Relaxed structures: Hf(0001) on HfO2(100) (polar orthorhombic hafnia structure)

The metal film is strained to fit the substrate, and the learned potential PET-MAD placed it. DFT then relaxed the substrate's upper half and the film's two nearest planes, with the rest of the film rigid.

The substrate's slab alone (40 Hf and 80 O atoms), relaxed in r2SCAN+rVV10:
120
Lattice="-10.0359 5.0449 0 -5.0179 -10.0897 0 0 0 30.3002" pbc="T T F"
O -4.989 -8.825 5.5
O -10.007 -3.781 5.5
O -4.989 -3.781 5.5
O -10.007 1.264 5.5
O -4.989 1.264 5.5
O -12.582 -6.116 5.725
O -7.564 -6.116 5.725
O -12.582 -1.071 5.725
O -7.564 -1.071 5.725
O -2.546 -1.071 5.725
Hf -8.83 -7.549 6.446
Hf -3.812 -7.549 6.446
Hf -8.83 -2.504 6.446
Hf -3.812 -2.504 6.446
Hf -8.83 2.541 6.446
Hf -11.243 -4.945 6.627
Hf -6.225 -4.945 6.627
Hf -11.243 0.1 6.627
Hf -6.225 0.1 6.627
Hf -1.207 0.1 6.627
O -7.291 -8.423 7.285
O -12.309 -3.378 7.285
O -7.291 -3.378 7.285
O -2.273 -3.378 7.285
O -7.291 1.667 7.285
O -9.915 -6.271 7.59
O -4.897 -6.271 7.59
O -9.915 -1.227 7.59
O -4.897 -1.227 7.59
O -9.915 3.818 7.59
O -4.887 -8.783 8.073
O -9.905 -3.738 8.073
O -4.887 -3.738 8.073
O -9.905 1.307 8.073
O -4.887 1.307 8.073
O -12.265 -5.802 8.456
O -7.247 -5.802 8.456
O -12.265 -0.757 8.456
O -7.247 -0.757 8.456
O -2.229 -0.757 8.456
Hf -6.222 -7.526 9.026
Hf -11.24 -2.481 9.026
Hf -6.222 -2.481 9.026
Hf -11.24 2.564 9.026
Hf -6.222 2.564 9.026
Hf -13.9 -5.01 9.335
Hf -8.882 -5.01 9.335
Hf -3.864 -5.01 9.335
Hf -8.882 0.035 9.335
Hf -3.864 0.035 9.335
O -7.889 -8.26 9.875
O -12.907 -3.215 9.875
O -7.889 -3.215 9.875
O -2.871 -3.215 9.875
O -7.889 1.829 9.875
O -10.24 -6.309 10.414
O -5.222 -6.309 10.414
O -10.24 -1.264 10.414
O -5.222 -1.264 10.414
O -10.24 3.781 10.414
O -5.222 -8.831 10.576
O -10.24 -3.786 10.576
O -5.222 -3.786 10.576
O -10.24 1.258 10.576
O -5.222 1.258 10.576
O -12.891 -5.767 11.085
O -7.874 -5.767 11.085
O -12.891 -0.722 11.085
O -7.873 -0.723 11.085
O -2.856 -0.723 11.085
Hf -8.88 -7.537 11.652
Hf -3.862 -7.537 11.652
Hf -8.88 -2.492 11.652
Hf -3.862 -2.492 11.652
Hf -8.88 2.553 11.652
Hf -11.242 -5.013 11.956
Hf -6.224 -5.013 11.956
Hf -11.242 0.032 11.956
Hf -6.224 0.032 11.956
Hf -1.206 0.032 11.956
O -7.253 -8.341 12.531
O -12.271 -3.296 12.531
O -7.253 -3.296 12.531
O -2.235 -3.296 12.531
O -7.253 1.749 12.531
O -9.903 -6.263 12.91
O -4.885 -6.263 12.91
O -9.903 -1.218 12.91
O -4.885 -1.218 12.91
O -9.903 3.827 12.91
O -4.9 -8.798 13.398
O -9.918 -3.754 13.398
O -4.9 -3.754 13.398
O -9.918 1.291 13.398
O -4.9 1.291 13.398
O -12.313 -5.913 13.69
O -7.295 -5.913 13.69
O -12.313 -0.868 13.69
O -7.295 -0.868 13.69
O -2.277 -0.868 13.69
Hf -6.226 -7.475 14.357
Hf -11.244 -2.43 14.357
Hf -6.226 -2.43 14.357
Hf -1.208 -2.43 14.357
Hf -6.226 2.615 14.357
Hf -13.848 -5.033 14.536
Hf -8.83 -5.033 14.536
Hf -3.812 -5.033 14.536
Hf -8.83 0.012 14.536
Hf -3.812 0.012 14.536
O -7.561 -8.648 15.259
O -12.579 -3.603 15.259
O -7.561 -3.603 15.259
O -2.543 -3.603 15.259
O -7.561 1.442 15.259
O -10.009 -6.308 15.482
O -4.991 -6.308 15.482
O -10.009 -1.263 15.482
O -4.991 -1.263 15.482
O -10.009 3.782 15.482

The strained film alone (60 Hf atoms), relaxed in r2SCAN+rVV10:
60
Lattice="-10.0359 5.0449 0 -5.0179 -10.0897 0 0 0 30.3002" pbc="T T F"
Hf -10.711 -1.374 17.65
Hf -6.697 -8.436 17.65
Hf -9.039 -6.418 17.65
Hf -6.028 -5.41 17.65
Hf -11.38 -4.401 17.65
Hf -3.017 -4.401 17.65
Hf -8.37 -3.392 17.65
Hf -13.722 -2.383 17.65
Hf -5.359 -2.383 17.65
Hf -2.348 -1.374 17.65
Hf -7.701 -0.365 17.65
Hf -4.69 0.644 17.65
Hf -10.042 1.653 17.65
Hf -7.032 2.662 17.65
Hf -9.373 4.68 17.65
Hf -4.925 -8.727 20.042
Hf -7.266 -6.709 20.042
Hf -12.619 -5.7 20.042
Hf -4.256 -5.7 20.042
Hf -9.608 -4.691 20.042
Hf -6.597 -3.682 20.042
Hf -11.95 -2.673 20.042
Hf -3.587 -2.673 20.042
Hf -8.939 -1.664 20.042
Hf -5.928 -0.655 20.042
Hf -11.281 0.354 20.042
Hf -2.917 0.354 20.042
Hf -8.27 1.363 20.042
Hf -5.259 2.372 20.042
Hf -10.612 3.381 20.042
Hf -6.687 -8.486 22.702
Hf -9.029 -6.468 22.702
Hf -6.018 -5.459 22.702
Hf -11.371 -4.45 22.702
Hf -3.007 -4.45 22.702
Hf -8.36 -3.441 22.702
Hf -13.712 -2.432 22.702
Hf -5.349 -2.432 22.702
Hf -10.701 -1.423 22.702
Hf -2.338 -1.423 22.702
Hf -7.691 -0.414 22.702
Hf -4.68 0.595 22.702
Hf -10.032 1.604 22.702
Hf -7.022 2.613 22.702
Hf -9.363 4.631 22.702
Hf -4.903 -8.822 25.216
Hf -7.245 -6.804 25.216
Hf -12.597 -5.795 25.216
Hf -4.234 -5.795 25.216
Hf -9.586 -4.786 25.216
Hf -6.576 -3.777 25.216
Hf -11.928 -2.768 25.216
Hf -3.565 -2.768 25.216
Hf -8.917 -1.759 25.216
Hf -5.907 -0.75 25.216
Hf -11.259 0.259 25.216
Hf -2.896 0.259 25.216
Hf -8.248 1.268 25.216
Hf -5.238 2.277 25.216
Hf -10.59 3.286 25.216
